Relaxed point defects in TaOI2 (C2/m)

Each is one defect in a periodic cell, named by the atoms that it adds and removes. Nearby atoms may have rearranged, and its site needn't be the most stable one. Unless it was free, the lattice is the bulk crystal's, which may come from another functional.

Ta in place of one I atom (I23O12Ta13, charge +3, atomic moments summing to 0.7 μB), loosely relaxed in r2SCAN+rVV10:
48
Lattice="5.7401 -5.7965 7.209 5.7401 5.7965 7.209 -9.7038 -5.7965 7.1771" pbc="T T T"
Ta -0.93 -1.809 3.615
I 1.016 0.193 4.127
O -1.358 -1.813 5.672
Ta -1.52 -3.835 5.769
I -4.137 -3.731 6.547
I 3.479 -1.801 6.524
I 3.578 2.068 6.638
I -7.425 -5.639 7.76
I 0.264 -3.772 7.872
I 0.271 0.145 7.859
Ta 5.284 -1.811 8.505
O -2.459 -5.674 8.732
Ta 5.404 -5.583 8.655
Ta -2.37 -3.741 8.697
O -2.41 -1.81 8.706
Ta 5.407 1.966 8.672
O 5.482 3.991 8.828
O 5.466 -3.682 8.878
O 5.459 0.059 8.87
I -4.832 -7.6 10.292
I 2.919 -5.572 10.306
I -4.769 -3.719 10.308
I 2.987 -1.807 10.327
I 2.915 1.958 10.311
I -1.155 -7.613 11.279
I -1.13 -3.744 11.284
I -1.133 0.112 11.285
I 6.757 1.98 11.339
O -3.571 -9.537 12.832
O -3.57 -5.672 12.834
O 4.399 -3.674 12.832
O 4.398 0.058 12.835
Ta -3.547 -7.604 12.852
Ta -3.497 -3.739 12.902
O -3.537 -1.808 12.878
Ta 4.231 -5.582 12.966
Ta 4.028 -1.81 13.053
I 1.609 -5.675 13.737
I 1.453 -1.802 13.803
I 9.316 0.115 13.825
I -1.753 -7.612 15.029
I -1.687 -3.793 14.988
I 5.956 -1.812 15.022
Ta 3.375 -5.676 15.894
O 3.282 -3.744 15.937
Ta 3.296 -1.81 15.924
I 0.975 -5.687 17.506
Ta 2.241 -5.673 20.1

Ta in place of one I atom (I23O12Ta13, charge +1, atomic moments summing to 0.7 μB), relaxed in r2SCAN+rVV10:
48
Lattice="5.7401 -5.7965 7.209 5.7401 5.7965 7.209 -9.7038 -5.7965 7.1771" pbc="T T T"
I 0.865 0.034 3.769
O -1.413 -1.918 5.562
Ta -1.463 -3.854 5.737
I -4.053 -3.83 6.614
I 3.535 -1.797 6.565
I 3.596 1.906 6.601
I 0.321 -3.806 7.841
I 0.28 0.01 7.758
Ta 4.996 -5.648 8.538
O 5.235 -3.809 8.634
Ta -2.289 -3.84 8.709
Ta 5.36 -1.863 8.662
O 5.403 0.028 8.719
Ta 5.467 1.944 8.686
O 5.244 3.926 8.656
O -2.24 -5.784 8.815
O -2.246 -1.867 8.847
I -4.692 -7.666 10.27
I 2.762 -5.815 10.314
I -4.673 -3.854 10.31
I 3.001 -1.884 10.337
I 3.062 1.938 10.32
I 6.646 -1.94 11.247
I -1.081 -7.818 11.345
I -1.062 -3.77 11.35
I 6.676 1.989 11.273
Ta 4.205 -5.789 12.8
O 4.321 -3.863 12.76
O -3.832 -1.86 12.824
I -1.141 -0.124 12.751
O 4.365 0.013 12.848
O -3.677 -9.569 12.867
Ta -3.514 -7.645 12.93
O -3.446 -5.745 12.897
Ta -3.438 -3.827 12.943
Ta 4.293 -1.924 12.935
I 1.582 -5.801 13.65
I 8.872 0.082 13.671
I 1.706 -1.97 13.822
Ta -2.878 -1.565 14.567
I -1.699 -7.884 15.014
I 6.073 -1.98 15.048
I -1.506 -4.001 15.076
Ta 3.357 -5.787 15.666
Ta 3.465 -1.932 15.917
O 3.485 -3.911 16.043
I 1 -5.795 17.321
Ta 1.798 -5.624 20.09

Ta in place of one I atom (I23O12Ta13, charge +5, atomic moments summing to 0.7 μB), loosely relaxed in r2SCAN+rVV10:
48
Lattice="5.7401 -5.7965 7.209 5.7401 5.7965 7.209 -9.7038 -5.7965 7.1771" pbc="T T T"
Ta -0.882 -1.807 3.625
I 1.003 0.191 4.116
O -1.407 -1.808 5.554
Ta -1.536 -3.858 5.845
I 3.498 -1.804 6.53
I -4.15 -3.728 6.577
I 3.587 2.072 6.595
I -7.418 -5.665 7.77
I 0.264 -3.749 7.873
I 0.265 0.119 7.87
Ta 5.283 -1.813 8.518
Ta 5.428 -5.558 8.586
Ta 5.426 1.935 8.59
O -2.357 -5.673 8.714
Ta -2.391 -3.743 8.735
O -2.327 -1.809 8.686
O 5.382 -3.706 8.887
O 5.376 0.082 8.88
O 5.389 3.986 8.903
I -4.795 -7.597 10.295
I 2.913 -5.641 10.314
I -4.757 -3.721 10.3
I 2.968 -1.808 10.322
I 2.915 2.029 10.311
I -1.14 -7.614 11.287
I -1.117 -3.744 11.286
I -1.113 0.11 11.286
I 6.742 1.987 11.324
O 4.333 -3.699 12.782
O 4.329 0.084 12.787
O -3.561 -9.542 12.873
Ta -3.527 -7.608 12.852
O -3.561 -5.674 12.872
Ta -3.48 -3.747 12.853
O -3.539 -1.811 12.911
Ta 4.036 -1.807 13.045
Ta 4.209 -5.552 13.052
I 1.595 -5.678 13.788
I 1.468 -1.802 13.817
I 9.324 0.108 13.808
I -1.684 -3.767 14.974
I 5.975 -1.813 14.958
I -1.774 -7.609 15.083
Ta 3.348 -5.669 15.946
O 3.387 -3.741 15.923
Ta 3.302 -1.808 15.935
I 0.972 -5.679 17.506
Ta 2.26 -5.672 20.063

Ta in place of one I atom (I23O12Ta13, charge -1, atomic moments summing to 0.6 μB), loosely relaxed in r2SCAN+rVV10:
48
Lattice="5.7401 -5.7965 7.209 5.7401 5.7965 7.209 -9.7038 -5.7965 7.1771" pbc="T T T"
Ta -0.33 0 1.43
I 0.887 -0.003 4.003
O -1.498 -1.933 5.626
Ta -1.544 -3.866 5.715
I -4.178 -3.876 6.57
I 3.494 -1.879 6.567
I 3.492 1.891 6.569
Ta -7.578 -5.787 7.832
I 0.263 -3.867 7.827
I 0.21 -0.014 7.807
Ta -2.369 -3.869 8.663
Ta 5.285 -1.952 8.671
O 5.456 -0.001 8.729
Ta 5.292 1.951 8.667
O -2.372 -5.803 8.753
O 5.184 -3.832 8.784
O -2.387 -1.94 8.768
O 5.188 3.831 8.781
I -4.79 -7.688 10.26
I -4.782 -3.917 10.259
I 2.909 -1.885 10.334
I 2.917 1.893 10.332
I 2.829 -5.798 10.368
I -1.138 -7.747 11.284
I -1.147 -3.868 11.276
I 6.575 -1.948 11.293
I -1.136 -0.008 11.344
I 6.574 1.933 11.286
O -3.591 -9.632 12.757
O 4.241 -3.87 12.836
O -3.593 -1.969 12.758
Ta -3.579 -7.75 12.913
Ta 4.116 -5.799 12.911
Ta -3.581 -3.848 12.913
Ta 4.192 -1.936 12.923
O 4.252 -0.003 12.858
O -3.387 -5.799 12.951
Ta -3.464 -0.004 12.996
I 1.512 -5.794 13.791
I 1.559 -1.914 13.781
I 9.254 0.005 13.768
I -1.771 -8.349 15.013
I -1.762 -3.251 15.019
I 6.003 -1.95 15.027
Ta 3.302 -5.802 15.871
Ta 3.37 -1.94 15.876
O 3.354 -3.869 15.978
I 0.913 -5.802 17.394

O in place of one Ta atom (I24O13Ta11, charge +1), loosely relaxed in r2SCAN+rVV10:
48
Lattice="5.7401 -5.7965 7.209 5.7401 5.7965 7.209 -9.7038 -5.7965 7.1771" pbc="T T T"
I 0.988 -0.009 4.063
O -1.504 -1.872 5.471
Ta -1.541 -3.806 5.588
I -4.138 -3.853 6.514
I 3.547 1.861 6.548
I 3.514 -1.972 6.643
I 0.19 -3.879 7.738
I -0.025 0.037 7.653
I -7.008 -6.004 7.837
O 5.445 3.985 8.357
Ta -2.392 -3.892 8.635
Ta 5.367 2.174 8.602
O -2.427 -5.861 8.739
O 5.369 -5.093 8.664
O -2.422 -1.961 8.783
O 5.277 0.052 8.828
O 5.215 -3.712 8.873
Ta 5.205 -1.798 8.942
Ta -2.504 -0.06 9.097
I 2.74 -5.773 10.218
I 2.637 -1.809 10.202
I 2.947 2.067 10.209
I -4.749 -3.921 10.301
I -4.781 -7.87 10.426
I 6.593 2.037 11.206
I -1.159 -3.943 11.262
I 6.805 -1.869 11.288
I -0.991 -0.089 11.257
I -1.222 -7.857 11.386
Ta 4.326 -5.765 12.317
Ta 4.319 -1.884 12.334
O 4.275 -3.805 12.498
O 4.239 0.007 12.648
O -3.554 -5.947 12.942
Ta -3.531 -3.741 12.896
O -3.552 -1.87 13
Ta -3.593 -7.783 13.062
O -3.649 -10.011 13.323
I 8.886 -0.138 13.625
I 1.829 -5.765 13.82
I 1.746 -1.971 13.774
Ta -3.859 -0.106 14.114
I 5.785 -1.963 14.909
I -1.71 -3.977 14.951
I -1.809 -7.822 15.085
Ta 3.285 -1.987 16.05
O 3.294 -3.907 16.062
I 0.877 -5.884 17.469

O in place of one Ta atom (I24O13Ta11, charge -1), loosely relaxed in r2SCAN+rVV10:
48
Lattice="5.7401 -5.7965 7.209 5.7401 5.7965 7.209 -9.7038 -5.7965 7.1771" pbc="T T T"
I 0.925 0.065 4.086
O -1.525 -1.886 5.575
Ta -1.594 -3.845 5.725
I 3.535 2.29 6.491
I -4.213 -3.837 6.57
I 3.503 -1.641 6.606
I 0.113 0.007 7.751
I -7.358 -5.854 7.934
I 0.138 -3.785 7.884
Ta 5.288 1.858 8.527
O -2.466 -5.804 8.725
Ta -2.447 -3.868 8.696
Ta 5.303 -2.013 8.691
O 5.195 -3.76 8.759
O -2.453 -1.912 8.798
Ta -2.361 -0.004 8.999
O 5.371 0.061 8.967
O 5.675 3.264 9.579
I 2.875 -5.778 10.159
I -4.807 -7.784 10.321
I -4.823 -3.88 10.274
I 2.863 1.899 10.343
I 2.871 -1.888 10.355
I -1.097 -3.93 11.246
I -1.159 -7.74 11.294
I 6.523 -1.955 11.322
I -0.926 -0.004 11.31
I 6.737 1.985 11.536
Ta 4.284 -5.79 12.377
O -3.296 -1.927 12.748
O -3.518 -5.801 12.796
O 4.188 -3.907 12.799
O -3.53 -9.707 12.891
Ta -3.497 -3.848 12.854
Ta 4.158 -1.942 12.905
O 4.205 0.016 12.923
Ta -3.573 -7.766 12.957
I 8.449 0.623 13.215
Ta -3.527 -0.058 13.28
I 1.547 -1.949 13.805
I 1.722 -5.795 13.891
O 10.51 -0.342 14.308
I -1.748 -7.765 15.031
I -1.682 -3.99 14.976
I 5.944 -1.939 15.043
Ta 3.332 -1.937 15.908
O 3.306 -3.895 16
I 1.021 -5.836 17.671

O in place of one Ta atom (I24O13Ta11, charge -3), loosely relaxed in r2SCAN+rVV10:
48
Lattice="5.7401 -5.7965 7.209 5.7401 5.7965 7.209 -9.7038 -5.7965 7.1771" pbc="T T T"
I 0.813 -0.04 4.169
Ta -1.539 0.007 5.641
Ta -1.584 -3.848 5.744
O -1.562 -1.933 5.769
I 3.519 -2.294 6.457
I -4.212 -3.85 6.612
I 3.513 1.622 6.612
I 0.273 -0.013 7.802
I -7.446 -5.759 7.899
I 0.233 -3.893 7.868
Ta 5.278 -1.864 8.486
Ta -2.394 -3.848 8.704
Ta -2.315 0.013 8.686
Ta 5.308 1.997 8.691
O 5.217 3.747 8.666
O -2.484 -5.78 8.798
O -2.433 -1.92 8.786
O 5.399 -0.054 8.992
O 5.604 -3.372 9.352
I -4.834 -7.695 10.29
I -4.818 -3.803 10.336
I 2.901 -5.757 10.367
I 2.887 -1.881 10.382
I 2.896 1.951 10.395
I -0.959 -0.016 11.231
I -1.09 -7.664 11.266
I -1.146 -3.86 11.307
I 6.512 2.001 11.34
I 6.673 -2.001 11.579
O -3.256 -9.64 12.71
Ta -3.506 -7.75 12.839
O -3.492 -5.796 12.774
O -3.468 -1.921 12.825
Ta -3.568 -3.847 12.956
O 4.202 -3.839 12.966
Ta 4.147 -1.931 12.99
O 4.218 0.004 12.961
I 8.518 -0.637 13.116
Ta -3.445 0.035 13.088
I 1.569 -5.765 13.833
I 1.506 -1.907 13.809
O 10.456 0.265 13.961
I -1.695 -7.631 14.97
I -1.741 -3.852 15.032
I 5.913 -1.955 15.134
Ta 3.31 -1.923 15.915
O 3.295 -3.848 16.009
I 1.073 -5.751 17.577

O in place of one Ta atom (I24O13Ta11, charge -5), loosely relaxed in r2SCAN+rVV10:
48
Lattice="5.7401 -5.7965 7.209 5.7401 5.7965 7.209 -9.7038 -5.7965 7.1771" pbc="T T T"
I 0.777 0 4.01
Ta -1.516 0.002 5.559
Ta -1.56 -3.854 5.703
O -1.526 -1.935 5.735
I 3.474 -1.9 6.508
I 3.484 1.913 6.514
I -4.149 -3.845 6.612
I -6.958 -5.817 7.68
I 0.319 -0.006 7.73
I 0.286 -3.894 7.825
O 5.547 -5.767 7.861
Ta 5.282 -1.931 8.639
Ta -2.303 0.001 8.628
Ta 5.292 1.943 8.641
Ta -2.338 -3.858 8.682
O -2.345 -1.943 8.734
O -2.383 -5.795 8.799
O 5.068 0.006 8.927
O 5.013 -3.625 8.977
O 5.045 3.644 8.97
I -4.759 -7.738 10.298
I -4.75 -3.84 10.306
I 2.838 -5.789 10.354
I 2.766 -1.88 10.44
I 2.777 1.915 10.436
I -1.05 0.001 11.199
I -1.115 -7.747 11.319
I -1.116 -3.852 11.316
I 6.494 -1.941 11.306
I 6.498 1.939 11.312
O -3.492 -5.797 12.834
O -3.52 -9.665 12.915
Ta -3.564 -7.757 12.943
O 4.212 -3.858 12.943
Ta -3.558 -3.828 12.948
O -3.512 -1.926 12.925
Ta 4.178 -1.939 12.91
O 4.192 0.003 12.968
I 8.939 -0.018 13.246
I 1.597 -5.79 13.758
I 1.592 -1.939 13.826
I 6.023 -1.916 15.033
I -1.757 -7.743 15.055
I -1.745 -3.873 15.051
O 3.393 -3.852 15.944
Ta 3.4 -1.937 15.892
I 1.064 -5.792 17.385
Ta 2.047 -5.789 20.609

O in place of one Ta atom (I24O13Ta11, charge -2, atomic moments summing to 0.7 μB), loosely relaxed in r2SCAN+rVV10:
48
Lattice="5.7401 -5.7965 7.209 5.7401 5.7965 7.209 -9.7038 -5.7965 7.1771" pbc="T T T"
I 0.865 0.073 4.112
O -1.532 -1.909 5.679
Ta -1.598 -3.847 5.758
I 3.524 2.303 6.476
I -4.223 -3.85 6.575
I 3.507 -1.622 6.622
I 0.189 0.012 7.773
I -7.375 -5.854 7.9
I 0.15 -3.813 7.921
Ta 5.288 1.861 8.506
Ta -2.432 -3.87 8.694
O 5.195 -3.76 8.726
Ta 5.3 -2.012 8.693
O -2.482 -5.806 8.755
O -2.457 -1.934 8.781
Ta -2.344 -0.006 8.842
O 5.374 0.061 8.972
O 5.657 3.294 9.51
I -4.808 -7.781 10.322
I 2.914 -5.801 10.253
I -4.816 -3.884 10.287
I 2.876 -1.907 10.378
I 2.878 1.894 10.365
I -0.948 0.001 11.243
I -1.15 -7.748 11.297
I -1.094 -3.935 11.253
I 6.503 -1.979 11.327
I 6.711 2.002 11.559
Ta 4.253 -5.787 12.588
O -3.274 -1.952 12.729
O -3.509 -5.808 12.788
O -3.502 -9.695 12.86
Ta -3.502 -3.852 12.854
O 4.181 -3.879 12.9
Ta 4.155 -1.936 12.933
O 4.213 0.015 12.947
Ta -3.572 -7.765 12.954
Ta -3.48 -0.055 13.187
I 8.45 0.622 13.193
I 1.542 -1.934 13.802
I 1.64 -5.796 13.856
O 10.496 -0.312 14.15
I -1.75 -7.769 15.029
I -1.685 -3.996 14.966
I 5.96 -1.918 15.059
Ta 3.341 -1.939 15.906
O 3.299 -3.877 15.983
I 1.055 -5.842 17.64

O in place of one Ta atom (I24O13Ta11, charge -4, atomic moments summing to 0.7 μB), loosely relaxed in r2SCAN+rVV10:
48
Lattice="5.7401 -5.7965 7.209 5.7401 5.7965 7.209 -9.7038 -5.7965 7.1771" pbc="T T T"
O -0.182 0.019 0.764
I 0.821 0 3.926
Ta -1.459 0.002 5.302
Ta -1.57 -3.85 5.696
O -1.523 -1.899 5.654
I 3.477 -1.899 6.514
I 3.479 1.916 6.527
I -4.155 -3.835 6.616
I -6.927 -5.807 7.67
I 0.239 -0.006 7.694
I 0.266 -3.873 7.814
Ta 5.292 -1.921 8.638
Ta 5.291 1.934 8.644
Ta -2.345 -3.862 8.68
O -2.342 -1.935 8.724
O -2.373 -5.797 8.765
Ta -2.346 -0.001 8.79
O 5.056 0.005 8.941
O 4.999 -3.606 9.015
O 5.028 3.625 9.015
I -4.728 -7.75 10.307
I 2.863 -5.779 10.257
I -4.73 -3.829 10.308
I 2.751 -1.869 10.438
I 2.763 1.905 10.432
I -1.06 -0.005 11.222
I -1.123 -7.76 11.312
I -1.119 -3.849 11.309
I 6.486 -1.914 11.308
I 6.498 1.917 11.309
O -3.496 -5.796 12.852
O 4.216 -3.892 12.863
Ta 4.167 -1.943 12.905
O -3.525 -9.678 12.965
Ta -3.559 -7.762 12.958
Ta -3.556 -3.824 12.963
O -3.52 -1.912 12.969
O 4.175 0.003 12.953
I 8.954 -0.008 13.289
Ta -3.702 0.005 13.505
I 1.668 -5.792 13.773
I 1.586 -1.95 13.824
I -1.742 -7.744 15.048
I 6.008 -1.934 15.018
I -1.744 -3.873 15.062
O 3.399 -3.862 15.933
Ta 3.397 -1.936 15.888
I 1.045 -5.796 17.43

O in place of one I atom (I23O13Ta12, charge +1), loosely relaxed in r2SCAN+rVV10:
48
Lattice="5.7401 -5.7965 7.209 5.7401 5.7965 7.209 -9.7038 -5.7965 7.1771" pbc="T T T"
Ta -0.354 0.002 1.605
I 0.981 -0.014 3.985
O -1.435 -1.92 5.596
Ta -1.55 -3.868 5.723
I -4.169 -3.853 6.592
I 3.555 -1.934 6.586
I 3.55 1.948 6.584
O -8.696 -5.795 7.444
I 0.26 -3.865 7.823
I 0.258 -0.011 7.818
Ta -2.367 -3.871 8.677
Ta 5.347 -1.934 8.705
Ta 5.349 1.935 8.702
O -2.351 -5.802 8.791
O 5.2 -3.878 8.849
O -2.352 -1.923 8.828
O 5.281 -0.001 8.763
O 5.207 3.878 8.841
I -4.763 -7.709 10.281
I 2.88 -5.799 10.345
I -4.76 -3.89 10.28
I 2.932 -1.906 10.339
I 2.935 1.915 10.338
I -1.124 -7.731 11.312
I -1.122 -3.879 11.312
I 6.599 -1.931 11.285
I 6.603 1.912 11.284
I -1.092 -0.006 11.396
O -3.541 -9.675 12.701
O -3.536 -1.923 12.711
O -3.516 -5.8 12.83
O 4.303 -3.881 12.804
Ta -3.444 -0.001 12.804
O 4.275 -0.002 12.846
Ta -3.521 -7.731 12.909
Ta 4.147 -5.799 12.934
Ta -3.515 -3.865 12.909
Ta 4.184 -1.934 12.932
I 1.565 -5.791 13.783
I 1.569 -1.941 13.803
I 9.322 0.004 13.794
I -1.733 -7.843 15.022
I -1.728 -3.776 15.022
I 5.999 -1.95 15.028
Ta 3.335 -5.802 15.847
Ta 3.369 -1.936 15.886
O 3.386 -3.884 16.039
I 0.92 -5.802 17.444

O in place of one I atom (I23O13Ta12, charge +3), loosely relaxed in r2SCAN+rVV10:
48
Lattice="5.7401 -5.7965 7.209 5.7401 5.7965 7.209 -9.7038 -5.7965 7.1771" pbc="T T T"
Ta -0.47 0.019 1.945
O -0.159 0.088 3.833
Ta -1.388 -3.872 5.211
Ta -1.403 0.014 5.285
O -1.5 -1.938 5.367
I -4.012 -3.806 6.58
I 3.593 -1.905 6.597
I 3.695 1.972 6.693
I 0.083 -0.035 7.619
I 0.137 -3.823 7.702
I -7.697 -5.819 7.886
O -2.356 -5.774 8.738
Ta 5.353 -1.938 8.724
Ta -2.389 -3.853 8.758
O 5.264 -3.882 8.826
O -2.398 -1.918 8.946
O 5.304 0.029 8.908
O 5.237 3.864 9.028
Ta 5.24 1.927 9.181
I 2.56 -5.755 10.221
I 2.688 1.909 10.227
I -4.761 -7.676 10.3
I -4.783 -3.906 10.301
I 2.923 -1.928 10.29
I -1.1 -7.682 11.291
I -1.083 -3.917 11.3
I 6.613 -2.053 11.311
I -0.829 -0.006 11.352
I 6.898 1.942 11.381
O -3.42 -9.688 12.688
O -3.403 -1.92 12.672
O 4.234 0.033 12.704
Ta -3.491 -3.855 12.847
O 4.165 -3.883 12.769
Ta -3.508 -7.742 12.892
O -3.466 -5.774 12.861
Ta 4.185 -1.94 12.881
I 1.581 -1.939 13.818
I 1.789 -5.823 13.892
I 9.549 -0.034 13.881
I -1.745 -7.769 15.006
I -1.856 -3.819 15.028
I 5.967 -1.95 14.972
Ta 3.37 -1.946 15.902
O 3.345 -3.893 16.129
Ta 3.176 -5.784 16.433
I 0.639 -5.789 17.448
Ta 2.344 -5.787 19.57

O in place of one I atom (I23O13Ta12, charge -1), loosely relaxed in r2SCAN+rVV10:
48
Lattice="5.7401 -5.7965 7.209 5.7401 5.7965 7.209 -9.7038 -5.7965 7.1771" pbc="T T T"
I 0.953 -0.007 3.978
O -1.432 -1.94 5.65
Ta -1.552 -3.867 5.732
Ta -1.497 -0.003 5.702
I -4.176 -3.864 6.585
I 3.512 -1.913 6.564
I 3.516 1.92 6.565
O -8.34 -5.791 7.555
I 0.272 -3.885 7.829
I 0.301 -0.01 7.825
Ta 5.367 -5.795 8.507
Ta -2.368 -3.868 8.68
O 5.188 -3.861 8.744
Ta 5.324 -1.946 8.673
Ta -2.331 -0.005 8.708
Ta 5.328 1.947 8.676
O 5.196 3.857 8.743
O -2.355 -5.801 8.776
O -2.329 -1.94 8.785
O 5.25 -0.002 8.768
I -4.775 -7.715 10.265
I -4.775 -3.879 10.269
I 2.954 -5.796 10.376
I 2.916 -1.923 10.35
I 2.922 1.93 10.355
I -1.137 -7.737 11.309
I -1.134 -3.872 11.312
I 6.579 -1.942 11.278
I 6.583 1.924 11.282
I -1.086 -0.008 11.403
O -3.594 -9.658 12.784
O -3.531 -5.798 12.803
O -3.589 -1.939 12.788
Ta -3.553 -7.744 12.913
Ta -3.549 -3.852 12.915
O 4.306 -3.863 12.858
Ta 4.184 -1.936 12.939
O 4.275 -0.004 12.86
Ta -3.6 -0.002 13.076
I 9.158 0.004 13.737
I 1.64 -5.794 13.801
I 1.562 -1.929 13.797
I -1.745 -7.824 15.013
I -1.736 -3.793 15.011
I 6.01 -1.932 15.039
Ta 3.371 -1.938 15.886
O 3.41 -3.866 15.994
I 1.01 -5.798 17.462

I in place of one Ta atom (I25O12Ta11, charge +2), loosely relaxed in r2SCAN+rVV10:
48
Lattice="5.7401 -5.7965 7.209 5.7401 5.7965 7.209 -9.7038 -5.7965 7.1771" pbc="T T T"
I 0.949 0.017 4.311
Ta -1.46 0.006 5.395
Ta -1.568 -3.859 5.691
O -1.559 -1.888 5.675
I -4.191 -3.833 6.556
I 3.506 -1.905 6.567
I 3.51 1.903 6.566
I -7.199 -5.803 7.74
I 0.217 -3.849 7.822
I 0.123 0.001 7.889
I 5.337 -5.793 8.477
Ta -2.4 -3.871 8.646
O 5.318 -3.796 8.629
O 5.305 3.799 8.62
Ta 5.317 -1.915 8.67
O 5.302 0.002 8.73
Ta 5.322 1.92 8.672
O -2.454 -5.794 8.776
O -2.457 -1.918 8.8
I -4.801 -7.738 10.305
I -4.79 -3.847 10.309
I 2.92 -1.925 10.322
I 2.927 1.943 10.317
I 2.719 -5.782 10.462
I -1.174 -7.737 11.287
I -1.171 -3.862 11.285
I 6.538 -1.945 11.28
I -1.246 -0.003 11.344
I 6.531 1.946 11.276
Ta -3.566 -7.719 12.894
O -3.533 -5.798 12.892
Ta -3.561 -3.878 12.895
O 4.182 -3.895 12.884
Ta 4.172 -1.927 12.901
O 4.178 0.006 12.906
O -3.558 -9.689 12.959
O -3.552 -1.907 12.957
I 9.009 -0.006 13.461
I 1.551 -1.945 13.762
I 1.573 -5.787 13.902
I -1.748 -7.715 14.988
I -1.743 -3.887 14.99
I 5.954 -1.952 15.034
Ta 3.336 -1.922 15.856
Ta 3.289 -5.795 16
O 3.282 -3.874 16.009
I 0.943 -5.793 17.574
Ta 2.141 -5.798 20.132

I in place of one Ta atom (I25O12Ta11, charge -2), loosely relaxed in r2SCAN+rVV10:
48
Lattice="5.7401 -5.7965 7.209 5.7401 5.7965 7.209 -9.7038 -5.7965 7.1771" pbc="T T T"
I 0.9 -0.006 4.427
Ta -1.543 -3.854 5.716
O -1.548 -1.934 5.748
Ta -1.573 0.004 5.787
I 3.478 -1.88 6.514
I 3.494 1.919 6.531
I -4.15 -3.845 6.575
I -7.109 -5.819 7.563
I 0.273 -3.896 7.822
I 0.292 -0.002 7.93
I 5.16 -5.794 8.572
O 5.175 -3.746 8.57
Ta 5.258 -1.923 8.641
O 5.267 3.756 8.599
Ta -2.356 -3.863 8.669
Ta -2.327 0.001 8.715
O 5.245 0.004 8.745
Ta 5.287 1.931 8.651
O -2.409 -5.796 8.802
O -2.372 -1.944 8.803
I -4.796 -7.738 10.279
I -4.792 -3.85 10.282
I 2.875 -1.914 10.345
I 2.896 1.96 10.343
I 2.501 -5.77 10.657
I 6.496 -2.001 11.246
I -1.156 -7.737 11.315
I -1.151 -3.859 11.311
I -1.173 0 11.311
I 6.511 1.984 11.255
O -3.546 -9.673 12.849
O -3.518 -5.795 12.778
O -3.54 -1.918 12.847
Ta -3.589 -7.723 12.909
Ta -3.576 -3.866 12.913
Ta 4.192 -1.934 12.923
O 4.21 0.004 12.881
O 4.189 -3.855 12.959
I 8.979 0.014 13.071
I 1.589 -1.941 13.785
I 1.525 -5.797 13.948
I -1.789 -7.735 15.008
I -1.765 -3.894 15.004
I 6.012 -1.911 15.031
Ta 3.382 -1.932 15.877
O 3.365 -3.852 16.013
I 1.085 -5.795 17.477
Ta 2.121 -5.795 20.213

I in place of one Ta atom (I25O12Ta11, charge +1, atomic moments summing to 0.7 μB), loosely relaxed in r2SCAN+rVV10:
48
Lattice="5.7401 -5.7965 7.209 5.7401 5.7965 7.209 -9.7038 -5.7965 7.1771" pbc="T T T"
I 0.948 0.008 4.331
Ta -1.461 0.005 5.424
Ta -1.556 -3.859 5.692
O -1.551 -1.89 5.692
I -4.169 -3.829 6.554
I 3.503 -1.912 6.553
I 3.508 1.928 6.559
I -7.164 -5.806 7.648
I 0.235 -3.864 7.817
I 0.147 0.001 7.917
I 5.274 -5.793 8.564
O 5.273 -3.779 8.638
O 5.293 3.784 8.645
Ta -2.387 -3.872 8.656
Ta 5.3 -1.916 8.666
O 5.282 0.002 8.736
Ta 5.307 1.922 8.669
O -2.44 -5.795 8.771
O -2.433 -1.921 8.787
I -4.799 -7.739 10.289
I -4.798 -3.845 10.289
I 2.898 -1.919 10.325
I 2.907 1.945 10.326
I 2.62 -5.779 10.552
I -1.16 -7.743 11.288
I -1.158 -3.858 11.288
I 6.538 -1.959 11.276
I -1.227 -0.003 11.341
I 6.538 1.957 11.276
O -3.521 -5.796 12.823
O -3.547 -9.684 12.906
Ta -3.571 -7.719 12.903
Ta -3.567 -3.875 12.905
O 4.189 -3.896 12.9
O -3.542 -1.909 12.905
Ta 4.183 -1.929 12.9
O 4.187 0.005 12.902
I 8.995 -0.003 13.351
I 1.572 -1.951 13.762
I 1.557 -5.793 13.937
I -1.762 -7.721 14.994
I -1.755 -3.886 14.996
I 5.974 -1.937 15.026
Ta 3.351 -1.924 15.864
Ta 3.304 -5.797 16.02
O 3.307 -3.873 15.996
I 0.968 -5.793 17.557
Ta 2.129 -5.797 20.204

I in place of one Ta atom (I25O12Ta11, charge -1, atomic moments summing to 0.7 μB), relaxed in r2SCAN+rVV10:
48
Lattice="5.7401 -5.7965 7.209 5.7401 5.7965 7.209 -9.7038 -5.7965 7.1771" pbc="T T T"
I 0.839 0.004 4.302
Ta -1.552 -3.855 5.715
O -1.536 -1.929 5.709
I 3.489 -1.895 6.526
I 3.496 1.912 6.535
I -4.159 -3.842 6.572
I -7.129 -5.804 7.624
I 0.259 -3.881 7.822
I 0.267 -0.004 7.865
I 5.18 -5.793 8.564
O 5.226 -3.766 8.601
O 5.267 3.773 8.61
Ta -2.367 -3.864 8.668
Ta 5.28 -1.919 8.655
Ta -2.34 0.001 8.699
O 5.256 0.003 8.731
Ta 5.295 1.927 8.658
O -2.421 -5.795 8.799
O -2.393 -1.937 8.803
I -4.793 -7.736 10.288
I -4.792 -3.847 10.29
I 2.895 -1.918 10.335
I 2.909 1.95 10.334
I 2.499 -5.774 10.6
I -1.163 -7.737 11.313
I -1.161 -3.861 11.311
I 6.522 -1.967 11.256
I -1.157 -0.001 11.311
I 6.533 1.962 11.26
O -3.527 -5.796 12.798
O -3.546 -9.676 12.874
Ta -3.579 -7.721 12.911
Ta -3.573 -3.87 12.912
O 4.2 -3.859 12.921
O -3.54 -1.916 12.873
Ta 4.183 -1.932 12.924
O 4.228 0.004 12.869
Ta 4.108 -5.792 12.968
Ta -3.566 0.001 12.986
I 9.019 -0.007 13.255
I 1.579 -1.939 13.784
I 1.507 -5.796 13.928
I -1.775 -7.725 15.006
I -1.763 -3.886 15.003
I 5.998 -1.923 15.033
Ta 3.372 -1.931 15.878
O 3.345 -3.857 16.013
I 1.059 -5.796 17.514
